Relaxed structures from a DFT study of As substituting for Si at the Σ11 (113)[1-10] symmetric tilt grain boundary in fluorite NiSi2

They can include metastable forms and reference structures, such as a clean host or a free molecule. Learned potentials proposed many of the starting structures, and made any amorphous part.

A periodic cell (1 As, 32 Ni and 63 Si atoms), relaxed in r2SCAN:
96
Lattice="10.7722 0 0 0 10.7722 0 0 0 10.7722" pbc="T T T"
Si 1.344 1.347 1.345
Si 3.979 1.348 1.347
As 6.731 1.346 1.345
Si 9.482 1.348 1.345
Si 4.03 4.047 1.342
Si 9.43 4.046 1.347
Si 1.345 4.05 1.346
Si 6.73 4.1 1.345
Si 1.344 6.732 1.345
Si 4.028 6.735 1.346
Si 6.73 6.732 1.345
Si 9.432 6.734 1.346
Si 1.344 9.418 1.346
Si 4.03 9.418 1.348
Si 6.73 9.369 1.345
Si 9.431 9.418 1.342
Ni 0.015 2.704 2.702
Ni 5.338 2.739 2.738
Ni 2.684 5.394 2.695
Ni 8.086 5.404 2.702
Ni 0.004 8.072 2.694
Ni 5.374 8.062 2.702
Ni 8.123 10.727 2.737
Ni 2.673 10.763 2.702
Si 1.344 1.348 4.048
Si 4.03 1.343 4.046
Si 9.43 1.349 4.045
Si 1.348 4.044 4.043
Si 6.732 4.047 4.046
Si 9.425 4.043 4.041
Si 1.344 6.734 4.041
Si 4.032 6.728 4.043
Si 6.73 6.734 4.048
Si 9.428 6.736 4.043
Si 1.34 9.419 4.043
Si 4.035 9.425 4.041
Si 6.728 9.418 4.046
Si 6.73 1.348 4.097
Si 4.022 4.058 4.055
Si 9.439 9.411 4.054
Ni 2.684 2.696 5.393
Ni 8.087 2.704 5.402
Ni 0 5.389 5.387
Ni 5.381 5.395 5.393
Ni 2.687 8.076 5.387
Ni 8.079 8.072 5.392
Ni 0.004 10.77 5.391
Ni 5.373 10.763 5.403
Si 1.344 1.346 6.731
Si 4.028 1.348 6.732
Si 6.73 1.346 6.731
Si 9.433 1.348 6.731
Si 1.345 4.043 6.732
Si 4.032 4.045 6.728
Si 9.428 4.044 6.735
Si 6.731 4.05 6.732
Si 1.344 6.731 6.731
Si 4.035 6.735 6.732
Si 6.73 6.732 6.731
Si 9.425 6.734 6.731
Si 1.343 9.424 6.731
Si 4.032 9.42 6.734
Si 6.731 9.418 6.731
Si 9.428 9.419 6.727
Ni 0.006 2.696 8.07
Ni 5.373 2.704 8.06
Ni 2.689 5.389 8.076
Ni 8.079 5.394 8.071
Ni 0 8.076 8.075
Ni 5.381 8.073 8.07
Ni 2.683 10.769 8.07
Ni 8.088 10.762 8.06
Si 1.345 1.348 9.415
Si 4.03 1.348 9.416
Si 6.731 1.348 9.365
Si 9.431 1.344 9.416
Si 1.34 4.044 9.419
Si 4.036 4.044 9.423
Si 6.727 4.048 9.416
Si 9.44 4.057 9.409
Si 1.345 6.734 9.423
Si 4.032 6.737 9.419
Si 6.73 6.734 9.415
Si 9.428 6.728 9.419
Si 1.347 9.42 9.419
Si 4.021 9.412 9.409
Si 6.733 9.418 9.416
Si 9.426 9.425 9.422
Ni 8.122 2.74 10.724
Ni 5.339 10.727 10.726
Ni 2.674 2.703 10.761
Ni 0.005 5.394 10.769
Ni 5.373 5.406 10.761
Ni 2.683 8.073 10.769
Ni 8.086 8.062 10.761
Ni 0.016 10.764 10.761

A periodic cell (1 As, 42 Ni and 83 Si atoms), relaxed in r2SCAN with the first 21 atoms held:
126
Lattice="5.7128 -6.3158 0 5.7128 6.3158 0 0 0 23.3645" pbc="T T T"
Si 3.197 -3.366 0
Si 7.006 -3.366 0
Si 5.135 -1.866 0
Si 8.944 -1.866 0
Ni 1.745 0.496 0
Ni 5.553 0.496 0
Ni 9.362 0.496 0
Si 5.102 2.95 0
Si 7.039 4.45 0
Si 3.672 -0.09 1.33
Si 7.48 -0.09 1.33
Si 11.289 -0.09 1.33
Ni 3.865 -2.356 1.942
Ni 7.674 -2.356 1.942
Ni 5.769 3.96 1.942
Ni 3.865 -2.356 21.422
Ni 7.674 -2.356 21.422
Ni 5.769 3.96 21.422
Si 3.672 -0.09 22.034
Si 7.48 -0.09 22.034
Si 11.289 -0.09 22.034
Si 1.864 1.625 2.089
Si 5.671 1.625 2.089
Si 9.483 1.625 2.09
Si 5.742 -2.881 3.058
Si 3.837 3.437 3.061
Si 7.646 3.438 3.061
Ni 3.785 1.084 3.348
Ni 7.596 1.086 3.346
Ni 5.694 -5.232 3.35
Si 3.808 -1.185 3.861
Si 7.619 -1.184 3.861
Si 5.715 5.131 3.863
Si 1.891 0.538 4.574
Si 5.698 0.534 4.565
Si 9.507 0.536 4.567
Ni 1.912 -1.715 5.143
Ni 5.717 -1.719 5.132
Ni 9.528 -1.715 5.14
Si 3.792 2.292 5.349
Si 7.604 2.29 5.348
Si 5.702 -4.026 5.352
Si 3.817 -2.287 6.327
Si 7.622 -2.286 6.322
Si 5.719 4.03 6.326
Ni 1.895 1.724 6.546
Ni 5.695 1.721 6.526
Ni 9.51 1.719 6.534
Si 1.908 -0.53 7.113
Si 5.708 -0.531 7.099
Si 9.527 -0.533 7.114
Si 5.707 -5.133 7.818
Si 3.805 1.187 7.821
Si 7.607 1.195 7.806
Ni 3.813 -1.084 8.328
Ni 7.608 -1.069 8.302
Ni 5.727 5.229 8.331
Si 3.783 -3.437 8.617
Si 7.594 -3.424 8.633
Si 5.696 2.874 8.606
Si 1.928 -1.624 9.595
Si 5.743 -1.642 9.578
Si 9.539 -1.602 9.572
Ni 5.66 -3.962 9.732
Ni 3.765 2.355 9.735
Ni 7.575 2.355 9.733
Si 7.766 0.058 10.329
Si 0.121 0.098 10.359
Si 3.945 0.07 10.353
Si 4.391 -4.396 11.684
Si 6.354 -2.964 11.682
Ni 5.881 -0.582 11.683
Ni 2.058 -0.5 11.683
Ni 9.641 -0.37 11.683
Si 6.446 1.697 11.683
Si 2.512 1.866 11.683
As 4.678 3.276 11.682
Si 8.232 3.392 11.683
Si 0.119 0.098 13.009
Si 3.945 0.07 13.015
Si 7.765 0.058 13.039
Ni 5.661 -3.963 13.633
Ni 3.766 2.353 13.631
Ni 7.575 2.353 13.633
Si 1.927 -1.626 13.77
Si 5.742 -1.644 13.789
Si 9.538 -1.605 13.794
Si 3.784 -3.438 14.749
Si 7.594 -3.425 14.734
Si 5.696 2.874 14.761
Ni 3.812 -1.087 15.038
Ni 5.726 5.227 15.034
Ni 7.606 -1.071 15.064
Si 5.707 -5.136 15.547
Si 3.805 1.184 15.545
Si 7.606 1.192 15.56
Si 1.907 -0.53 16.252
Si 5.706 -0.531 16.266
Si 9.526 -0.534 16.252
Ni 1.894 1.723 16.819
Ni 5.693 1.72 16.839
Ni 9.51 1.718 16.831
Si 3.817 -2.289 17.039
Si 7.622 -2.287 17.044
Si 5.719 4.029 17.04
Si 5.701 -4.026 18.012
Si 3.791 2.293 18.016
Si 7.603 2.29 18.017
Ni 1.912 -1.715 18.222
Ni 5.717 -1.718 18.233
Ni 9.528 -1.715 18.225
Si 1.891 0.537 18.791
Si 5.697 0.534 18.8
Si 9.507 0.535 18.798
Si 3.807 -1.183 19.503
Si 7.618 -1.182 19.503
Si 5.713 5.132 19.502
Ni 5.694 -5.231 20.015
Ni 3.785 1.085 20.018
Ni 7.596 1.087 20.02
Si 5.741 -2.882 20.305
Si 3.837 3.437 20.303
Si 7.646 3.438 20.303
Si 1.863 1.626 21.275
Si 5.671 1.626 21.275
Si 9.482 1.626 21.274

A periodic cell (1 As, 42 Ni and 83 Si atoms), relaxed in r2SCAN with the first 21 atoms held:
126
Lattice="5.7128 -6.3158 0 5.7128 6.3158 0 0 0 23.3645" pbc="T T T"
Si 3.197 -3.366 0
Si 7.006 -3.366 0
Si 5.135 -1.866 0
Si 8.944 -1.866 0
Ni 1.745 0.496 0
Ni 5.553 0.496 0
Ni 9.362 0.496 0
Si 5.102 2.95 0
Si 7.039 4.45 0
Si 3.672 -0.09 1.33
Si 7.48 -0.09 1.33
Si 11.289 -0.09 1.33
Ni 3.865 -2.356 1.942
Ni 7.674 -2.356 1.942
Ni 5.769 3.96 1.942
Ni 3.865 -2.356 21.422
Ni 7.674 -2.356 21.422
Ni 5.769 3.96 21.422
Si 3.672 -0.09 22.034
Si 7.48 -0.09 22.034
Si 11.289 -0.09 22.034
Si 1.862 1.625 2.088
Si 5.671 1.625 2.089
Si 9.479 1.625 2.089
Si 5.743 -2.879 3.058
Si 3.838 3.438 3.06
Si 7.646 3.438 3.059
Ni 5.689 -5.231 3.347
Ni 3.786 1.085 3.348
Ni 7.594 1.085 3.35
Si 3.81 -1.184 3.861
Si 7.619 -1.183 3.859
Si 5.713 5.131 3.86
Si 1.888 0.537 4.567
Si 5.696 0.538 4.569
Si 9.506 0.536 4.568
Ni 1.91 -1.715 5.137
Ni 5.722 -1.715 5.136
Ni 9.528 -1.716 5.138
Si 5.697 -4.025 5.346
Si 3.792 2.291 5.348
Si 7.601 2.292 5.35
Si 3.817 -2.286 6.321
Si 7.625 -2.282 6.323
Si 5.72 4.034 6.326
Ni 1.888 1.723 6.532
Ni 5.695 1.725 6.538
Ni 9.508 1.723 6.535
Si 1.911 -0.53 7.105
Si 5.721 -0.526 7.1
Si 9.53 -0.528 7.103
Si 5.705 -5.121 7.818
Si 3.796 1.191 7.816
Si 7.609 1.194 7.813
Ni 3.823 -1.082 8.311
Ni 7.632 -1.074 8.324
Ni 5.725 5.242 8.322
Si 3.78 -3.433 8.616
Si 7.588 -3.424 8.601
Si 5.685 2.888 8.618
Si 1.94 -1.617 9.584
Si 5.745 -1.602 9.571
Si 9.557 -1.605 9.582
Ni 5.663 -3.943 9.743
Ni 3.76 2.373 9.728
Ni 7.563 2.362 9.735
Si 0.119 0.084 10.345
Si 3.961 0.065 10.343
Si 7.749 0.097 10.347
Si 4.384 -4.459 11.683
Si 6.223 -2.852 11.682
Ni 2.064 -0.562 11.684
Ni 5.872 -0.476 11.683
Ni 9.669 -0.493 11.684
Si 6.292 1.874 11.683
As 2.433 1.956 11.684
Si 4.454 3.423 11.682
Si 8.231 3.363 11.682
Si 0.119 0.083 13.023
Si 3.96 0.064 13.026
Si 7.749 0.096 13.02
Ni 5.666 -3.945 13.622
Ni 3.763 2.37 13.638
Ni 7.565 2.36 13.632
Si 1.94 -1.619 13.783
Si 5.745 -1.606 13.796
Si 9.557 -1.608 13.784
Si 5.688 2.888 14.749
Si 3.783 -3.435 14.751
Si 7.591 -3.425 14.765
Ni 7.632 -1.076 15.04
Ni 5.724 5.239 15.044
Ni 3.823 -1.086 15.055
Si 5.706 -5.124 15.548
Si 3.798 1.187 15.55
Si 7.611 1.191 15.553
Si 1.911 -0.531 16.26
Si 5.722 -0.527 16.265
Si 9.53 -0.529 16.262
Ni 1.888 1.722 16.832
Ni 5.695 1.724 16.826
Ni 9.508 1.72 16.831
Si 3.818 -2.289 17.046
Si 7.626 -2.284 17.044
Si 5.721 4.032 17.041
Si 5.697 -4.024 18.018
Si 3.793 2.291 18.016
Si 7.601 2.293 18.014
Ni 1.912 -1.715 18.228
Ni 5.723 -1.715 18.229
Ni 9.529 -1.717 18.227
Si 1.889 0.535 18.798
Si 5.697 0.537 18.796
Si 9.508 0.534 18.798
Si 3.81 -1.182 19.504
Si 7.619 -1.182 19.506
Si 5.714 5.133 19.504
Ni 5.691 -5.23 20.019
Ni 3.787 1.085 20.017
Ni 7.596 1.086 20.015
Si 5.742 -2.879 20.305
Si 3.837 3.436 20.304
Si 7.646 3.437 20.305
Si 1.864 1.626 21.276
Si 5.672 1.626 21.275
Si 9.48 1.626 21.275

A periodic cell (1 As, 42 Ni and 83 Si atoms), relaxed in r2SCAN with the first 21 atoms held:
126
Lattice="5.7128 -6.3158 0 5.7128 6.3158 0 0 0 23.3645" pbc="T T T"
Si 3.197 -3.366 0
Si 7.006 -3.366 0
Si 5.135 -1.866 0
Si 8.944 -1.866 0
Ni 1.745 0.496 0
Ni 5.553 0.496 0
Ni 9.362 0.496 0
Si 5.102 2.95 0
Si 7.039 4.45 0
Si 3.672 -0.09 1.33
Si 7.48 -0.09 1.33
Si 11.289 -0.09 1.33
Ni 3.865 -2.356 1.942
Ni 7.674 -2.356 1.942
Ni 5.769 3.96 1.942
Ni 3.865 -2.356 21.422
Ni 7.674 -2.356 21.422
Ni 5.769 3.96 21.422
Si 3.672 -0.09 22.034
Si 7.48 -0.09 22.034
Si 11.289 -0.09 22.034
Si 1.86 1.625 2.088
Si 5.667 1.625 2.086
Si 9.475 1.625 2.087
Si 5.742 -2.877 3.055
Si 3.837 3.439 3.058
Si 7.645 3.44 3.058
Ni 5.686 -5.229 3.346
Ni 3.783 1.086 3.347
Ni 7.587 1.086 3.344
Si 3.806 -1.183 3.859
Si 7.614 -1.182 3.857
Si 5.71 5.135 3.858
Si 1.884 0.54 4.565
Si 5.692 0.536 4.567
Si 9.498 0.539 4.561
Ni 1.905 -1.709 5.135
Ni 5.718 -1.716 5.136
Ni 9.525 -1.712 5.137
Si 5.688 -4.023 5.342
Si 3.787 2.295 5.345
Si 7.586 2.297 5.34
Si 3.81 -2.278 6.322
Si 7.622 -2.28 6.324
Si 5.714 4.029 6.319
Ni 1.887 1.729 6.534
Ni 5.686 1.724 6.533
Ni 9.482 1.732 6.52
Si 1.91 -0.527 7.104
Si 5.713 -0.528 7.1
Si 9.516 -0.521 7.101
Si 5.68 -5.102 7.769
Si 3.792 1.187 7.813
Si 7.595 1.193 7.81
Ni 3.829 -1.08 8.326
Ni 7.617 -1.07 8.321
Ni 5.709 5.225 8.295
Si 3.761 -3.441 8.612
Si 7.579 -3.422 8.616
Si 5.665 2.877 8.618
Si 1.969 -1.658 9.559
Si 9.509 -1.661 9.57
Si 5.748 -1.603 9.597
Ni 5.64 -3.912 9.73
Ni 3.73 2.338 9.744
Ni 7.545 2.35 9.74
As 0.161 0.106 10.359
Si 3.946 0.085 10.361
Si 7.751 0.091 10.352
Si 6.318 -2.946 11.688
Ni 2.104 -0.502 11.73
Ni 5.879 -0.493 11.693
Ni 9.667 -0.476 11.711
Si 2.502 1.879 11.719
Si 6.289 1.866 11.688
Si 4.431 3.376 11.682
Si 8.186 3.411 11.685
Si 4.314 -4.388 11.771
Si 3.964 0.101 13.031
Si 7.753 0.095 13.021
Si 0.123 0.099 13.091
Ni 3.766 2.368 13.639
Ni 7.566 2.357 13.63
Ni 5.656 -3.947 13.651
Si 1.934 -1.623 13.801
Si 5.757 -1.618 13.785
Si 9.57 -1.619 13.786
Si 3.778 -3.43 14.758
Si 7.597 -3.43 14.753
Si 5.692 2.885 14.758
Ni 3.828 -1.082 15.039
Ni 7.642 -1.078 15.037
Ni 5.732 5.228 15.073
Si 5.712 -5.127 15.567
Si 3.808 1.187 15.555
Si 7.616 1.188 15.554
Si 1.924 -0.531 16.27
Si 5.729 -0.532 16.259
Si 9.531 -0.533 16.271
Ni 1.897 1.721 16.832
Ni 5.705 1.718 16.831
Ni 9.51 1.721 16.832
Si 3.823 -2.285 17.045
Si 7.632 -2.285 17.041
Si 5.725 4.022 17.058
Si 5.704 -4.025 18.02
Si 3.8 2.292 18.018
Si 7.607 2.292 18.02
Ni 1.92 -1.716 18.233
Ni 5.727 -1.717 18.226
Ni 9.531 -1.717 18.235
Si 1.893 0.536 18.801
Si 5.703 0.533 18.8
Si 9.511 0.535 18.801
Si 3.816 -1.183 19.506
Si 7.62 -1.182 19.507
Si 5.718 5.134 19.506
Ni 5.695 -5.23 20.02
Ni 3.792 1.085 20.017
Ni 7.599 1.086 20.019
Si 5.743 -2.878 20.306
Si 3.838 3.435 20.309
Si 7.647 3.436 20.309
Si 1.866 1.626 21.276
Si 5.674 1.626 21.276
Si 9.483 1.626 21.277

A periodic cell (1 As, 42 Ni and 83 Si atoms), relaxed in r2SCAN with the first 21 atoms held:
126
Lattice="5.7128 -6.3158 0 5.7128 6.3158 0 0 0 23.3645" pbc="T T T"
Si 3.197 -3.366 0
Si 7.006 -3.366 0
Si 5.135 -1.866 0
Si 8.944 -1.866 0
Ni 1.745 0.496 0
Ni 5.553 0.496 0
Ni 9.362 0.496 0
Si 5.102 2.95 0
Si 7.039 4.45 0
Si 3.672 -0.09 1.33
Si 7.48 -0.09 1.33
Si 11.289 -0.09 1.33
Ni 3.865 -2.356 1.942
Ni 7.674 -2.356 1.942
Ni 5.769 3.96 1.942
Ni 3.865 -2.356 21.422
Ni 7.674 -2.356 21.422
Ni 5.769 3.96 21.422
Si 3.672 -0.09 22.034
Si 7.48 -0.09 22.034
Si 11.289 -0.09 22.034
Si 1.862 1.623 2.089
Si 5.669 1.624 2.087
Si 9.479 1.624 2.087
Si 5.741 -2.881 3.062
Si 3.837 3.435 3.062
Si 7.646 3.437 3.059
Ni 5.689 -5.233 3.35
Ni 7.593 1.083 3.342
Ni 3.785 1.082 3.35
Si 3.809 -1.186 3.862
Si 7.618 -1.184 3.855
Si 5.714 5.131 3.862
Si 1.886 0.535 4.566
Si 5.697 0.532 4.567
Si 9.501 0.532 4.564
Ni 1.911 -1.712 5.141
Ni 5.715 -1.72 5.145
Ni 9.533 -1.72 5.144
Si 7.597 2.292 5.338
Si 5.689 -4.031 5.351
Si 3.794 2.285 5.351
Si 3.808 -2.287 6.329
Si 7.624 -2.271 6.301
Si 5.724 4.031 6.33
Ni 1.884 1.707 6.523
Ni 5.708 1.72 6.529
Ni 9.484 1.717 6.525
Si 1.91 -0.531 7.116
Si 5.722 -0.536 7.114
Si 9.519 -0.538 7.112
Si 5.645 -5.151 7.804
Si 3.843 1.164 7.807
Si 7.601 1.199 7.824
Ni 3.816 -1.085 8.333
Ni 5.73 5.235 8.334
Ni 7.626 -1.047 8.35
Si 3.751 -3.433 8.608
As 7.574 -3.441 8.639
Si 5.685 2.885 8.614
Si 1.934 -1.61 9.6
Si 5.709 -1.57 9.633
Si 9.591 -1.575 9.635
Ni 7.55 2.368 9.75
Ni 5.588 -3.963 9.76
Ni 3.793 2.354 9.762
Si 0.114 0.095 10.368
Si 3.931 0.1 10.369
Si 7.741 0.105 10.377
Si 4.374 -4.432 11.713
Si 6.315 -2.938 11.676
Ni 2.05 -0.479 11.69
Ni 5.86 -0.469 11.716
Ni 9.667 -0.472 11.72
Si 2.494 1.877 11.732
Si 6.288 1.889 11.705
Si 4.424 3.382 11.704
Si 8.222 3.385 11.691
Si 0.133 0.104 13.027
Si 3.936 0.102 13.029
Si 7.743 0.108 13.034
Ni 5.666 -3.945 13.631
Ni 3.748 2.369 13.646
Ni 7.562 2.372 13.641
Si 1.941 -1.611 13.783
Si 5.753 -1.613 13.786
Si 9.558 -1.611 13.794
Si 3.784 -3.423 14.75
Si 7.587 -3.42 14.759
Si 5.684 2.892 14.757
Ni 3.826 -1.072 15.04
Ni 7.634 -1.073 15.046
Ni 5.733 5.244 15.042
Si 5.712 -5.12 15.553
Si 3.805 1.194 15.561
Si 7.614 1.196 15.557
Si 1.917 -0.525 16.263
Si 5.723 -0.523 16.261
Si 9.535 -0.524 16.262
Ni 1.893 1.727 16.834
Ni 5.702 1.727 16.834
Ni 9.514 1.727 16.829
Si 3.821 -2.28 17.041
Si 7.629 -2.28 17.046
Si 5.725 4.036 17.043
Si 5.702 -4.02 18.019
Si 3.797 2.296 18.02
Si 7.608 2.295 18.017
Ni 1.917 -1.712 18.228
Ni 5.723 -1.71 18.227
Ni 9.534 -1.71 18.227
Si 1.892 0.539 18.8
Si 5.701 0.54 18.8
Si 9.51 0.541 18.798
Si 3.813 -1.18 19.505
Si 7.621 -1.18 19.505
Si 5.718 5.135 19.505
Ni 5.694 -5.228 20.019
Ni 3.789 1.088 20.019
Ni 7.599 1.088 20.018
Si 5.742 -2.877 20.305
Si 3.838 3.44 20.305
Si 7.647 3.439 20.306
Si 1.865 1.626 21.277
Si 5.674 1.626 21.276
Si 9.482 1.626 21.276

A periodic cell (1 As, 42 Ni and 83 Si atoms), relaxed in r2SCAN with the first 21 atoms held:
126
Lattice="5.7128 -6.3158 0 5.7128 6.3158 0 0 0 23.3645" pbc="T T T"
Si 3.197 -3.366 0
Si 7.006 -3.366 0
Si 5.135 -1.866 0
Si 8.944 -1.866 0
Ni 1.745 0.496 0
Ni 5.553 0.496 0
Ni 9.362 0.496 0
Si 5.102 2.95 0
Si 7.039 4.45 0
Si 3.672 -0.09 1.33
Si 7.48 -0.09 1.33
Si 11.289 -0.09 1.33
Ni 3.865 -2.356 1.942
Ni 7.674 -2.356 1.942
Ni 5.769 3.96 1.942
Ni 3.865 -2.356 21.422
Ni 7.674 -2.356 21.422
Ni 5.769 3.96 21.422
Si 3.672 -0.09 22.034
Si 7.48 -0.09 22.034
Si 11.289 -0.09 22.034
Si 1.859 1.626 2.088
Si 5.669 1.626 2.087
Si 9.478 1.626 2.085
Si 5.741 -2.878 3.057
Si 3.837 3.439 3.056
Si 7.645 3.439 3.059
Ni 5.685 -5.23 3.345
Ni 3.782 1.086 3.345
Ni 7.593 1.086 3.343
Si 3.804 -1.181 3.858
Si 7.614 -1.182 3.856
Si 5.711 5.133 3.858
Si 1.882 0.537 4.563
Si 5.695 0.538 4.561
Si 9.5 0.544 4.568
Ni 1.906 -1.711 5.138
Ni 5.715 -1.711 5.131
Ni 9.523 -1.715 5.127
Si 5.692 -4.019 5.343
Si 3.785 2.295 5.341
Si 7.594 2.297 5.341
Si 3.812 -2.267 6.329
Si 7.62 -2.281 6.327
Si 5.711 4.039 6.332
Ni 1.881 1.719 6.524
Ni 5.689 1.725 6.517
Ni 9.5 1.75 6.528
Si 1.91 -0.527 7.105
Si 5.698 -0.521 7.094
Si 9.517 -0.5 7.062
Si 5.69 -5.114 7.818
Si 3.793 1.196 7.808
Si 7.603 1.215 7.815
Ni 3.815 -1.068 8.335
Ni 7.575 -1.045 8.29
Ni 5.751 5.258 8.32
Si 7.562 -3.461 8.603
Si 3.773 -3.419 8.619
Si 5.701 2.848 8.6
Si 1.936 -1.596 9.604
Si 5.74 -1.609 9.598
As 9.542 -1.596 9.634
Ni 5.643 -3.944 9.748
Ni 3.752 2.317 9.753
Ni 7.565 2.391 9.751
Si 0.185 0.143 10.395
Si 3.944 0.085 10.37
Si 7.692 0.144 10.36
Si 4.387 -4.41 11.712
Si 6.336 -2.934 11.69
Ni 2.075 -0.474 11.71
Ni 5.868 -0.506 11.708
Si 2.49 1.881 11.704
Si 6.332 1.855 11.714
Si 4.474 3.299 11.739
Si 8.235 3.404 11.696
Ni 9.687 -0.419 11.76
Si 0.14 0.11 13.047
Si 3.951 0.098 13.036
Si 7.755 0.1 13.039
Ni 5.662 -3.942 13.646
Ni 7.57 2.375 13.645
Ni 3.746 2.349 13.665
Si 1.947 -1.61 13.793
Si 5.757 -1.615 13.794
Si 9.563 -1.623 13.792
Si 3.784 -3.428 14.762
Si 7.586 -3.421 14.766
Si 5.685 2.886 14.759
Ni 3.831 -1.08 15.052
Ni 7.637 -1.07 15.055
Ni 5.737 5.236 15.052
Si 5.71 -5.125 15.559
Si 3.804 1.184 15.575
Si 7.618 1.196 15.559
Si 1.919 -0.527 16.269
Si 5.726 -0.527 16.269
Si 9.537 -0.528 16.264
Ni 1.89 1.724 16.841
Ni 5.705 1.724 16.839
Ni 9.514 1.722 16.839
Si 3.823 -2.285 17.049
Si 7.629 -2.282 17.05
Si 5.727 4.031 17.049
Si 5.701 -4.021 18.025
Si 3.797 2.295 18.021
Si 7.608 2.294 18.022
Ni 1.918 -1.713 18.233
Ni 5.725 -1.713 18.235
Ni 9.534 -1.714 18.231
Si 1.891 0.536 18.805
Si 5.702 0.537 18.804
Si 9.51 0.536 18.803
Si 3.813 -1.18 19.508
Si 7.622 -1.18 19.507
Si 5.718 5.134 19.506
Ni 5.693 -5.23 20.023
Ni 3.789 1.088 20.02
Ni 7.598 1.087 20.022
Si 5.743 -2.879 20.309
Si 3.839 3.438 20.308
Si 7.647 3.437 20.309
Si 1.865 1.627 21.277
Si 5.673 1.627 21.277
Si 9.482 1.626 21.278

A periodic cell (42 Ni and 84 Si atoms), relaxed in r2SCAN with the first 21 atoms held:
126
Lattice="5.7128 -6.3158 0 5.7128 6.3158 0 0 0 23.3645" pbc="T T T"
Si 3.197 -3.366 0
Si 7.006 -3.366 0
Si 5.135 -1.866 0
Si 8.944 -1.866 0
Ni 1.745 0.496 0
Ni 5.553 0.496 0
Ni 9.362 0.496 0
Si 5.102 2.95 0
Si 7.039 4.45 0
Si 3.672 -0.09 1.33
Si 7.48 -0.09 1.33
Si 11.289 -0.09 1.33
Ni 3.865 -2.356 1.942
Ni 7.674 -2.356 1.942
Ni 5.769 3.96 1.942
Ni 3.865 -2.356 21.422
Ni 7.674 -2.356 21.422
Ni 5.769 3.96 21.422
Si 3.672 -0.09 22.034
Si 7.48 -0.09 22.034
Si 11.289 -0.09 22.034
Si 1.863 1.624 2.09
Si 5.671 1.624 2.09
Si 9.48 1.624 2.09
Si 5.742 -2.879 3.062
Si 3.838 3.437 3.062
Si 7.646 3.437 3.062
Ni 5.69 -5.232 3.349
Ni 3.786 1.084 3.349
Ni 7.595 1.084 3.349
Si 3.811 -1.186 3.864
Si 7.62 -1.185 3.864
Si 5.715 5.13 3.864
Si 1.888 0.535 4.57
Si 5.697 0.535 4.569
Si 9.506 0.535 4.569
Ni 1.913 -1.717 5.144
Ni 5.722 -1.717 5.144
Ni 9.53 -1.717 5.144
Si 5.698 -4.027 5.351
Si 3.793 2.289 5.351
Si 7.602 2.289 5.351
Si 3.817 -2.286 6.332
Si 7.626 -2.286 6.332
Si 5.721 4.03 6.332
Ni 1.889 1.72 6.539
Ni 5.698 1.72 6.538
Ni 9.506 1.72 6.538
Si 1.913 -0.532 7.113
Si 5.722 -0.532 7.113
Si 9.53 -0.532 7.113
Si 5.703 -5.127 7.819
Si 3.8 1.188 7.818
Si 7.608 1.189 7.819
Ni 3.824 -1.08 8.334
Ni 7.633 -1.08 8.334
Ni 5.728 5.235 8.334
Si 3.773 -3.434 8.621
Si 7.582 -3.434 8.621
Si 5.678 2.882 8.62
Si 1.938 -1.621 9.593
Si 5.747 -1.62 9.594
Si 9.556 -1.621 9.593
Ni 5.65 -3.956 9.739
Ni 3.746 2.358 9.739
Ni 7.555 2.359 9.739
Si 0.128 0.092 10.354
Si 3.937 0.092 10.355
Si 7.745 0.092 10.355
Si 4.386 -4.448 11.684
Si 6.323 -2.948 11.682
Ni 2.053 -0.493 11.683
Ni 5.862 -0.492 11.683
Ni 9.672 -0.494 11.684
Si 2.482 1.868 11.684
Si 6.291 1.87 11.684
Si 4.418 3.367 11.682
Si 8.227 3.369 11.682
Si 0.128 0.091 13.014
Si 3.936 0.091 13.013
Si 7.745 0.091 13.013
Ni 5.653 -3.959 13.627
Ni 3.749 2.356 13.627
Ni 7.557 2.357 13.626
Si 1.939 -1.624 13.773
Si 5.748 -1.623 13.772
Si 9.557 -1.624 13.773
Si 3.776 -3.435 14.746
Si 7.584 -3.435 14.746
Si 5.68 2.88 14.746
Ni 3.824 -1.083 15.031
Ni 7.633 -1.083 15.031
Ni 5.728 5.232 15.031
Si 5.705 -5.131 15.547
Si 3.801 1.185 15.548
Si 7.61 1.185 15.547
Si 1.913 -0.533 16.252
Si 5.722 -0.533 16.252
Si 9.531 -0.533 16.253
Ni 1.89 1.718 16.826
Ni 5.698 1.718 16.827
Ni 9.507 1.718 16.827
Si 3.818 -2.288 17.035
Si 7.627 -2.288 17.034
Si 5.722 4.027 17.035
Si 5.699 -4.027 18.013
Si 3.794 2.289 18.013
Si 7.603 2.289 18.014
Ni 1.914 -1.717 18.221
Ni 5.723 -1.717 18.221
Ni 9.531 -1.717 18.221
Si 1.89 0.534 18.795
Si 5.699 0.534 18.796
Si 9.507 0.534 18.796
Si 3.812 -1.184 19.501
Si 7.62 -1.184 19.501
Si 5.716 5.131 19.501
Ni 5.692 -5.231 20.016
Ni 3.787 1.085 20.016
Ni 7.596 1.085 20.017
Si 5.742 -2.879 20.302
Si 3.837 3.436 20.302
Si 7.646 3.437 20.302
Si 1.863 1.625 21.274
Si 5.672 1.625 21.274
Si 9.481 1.625 21.274
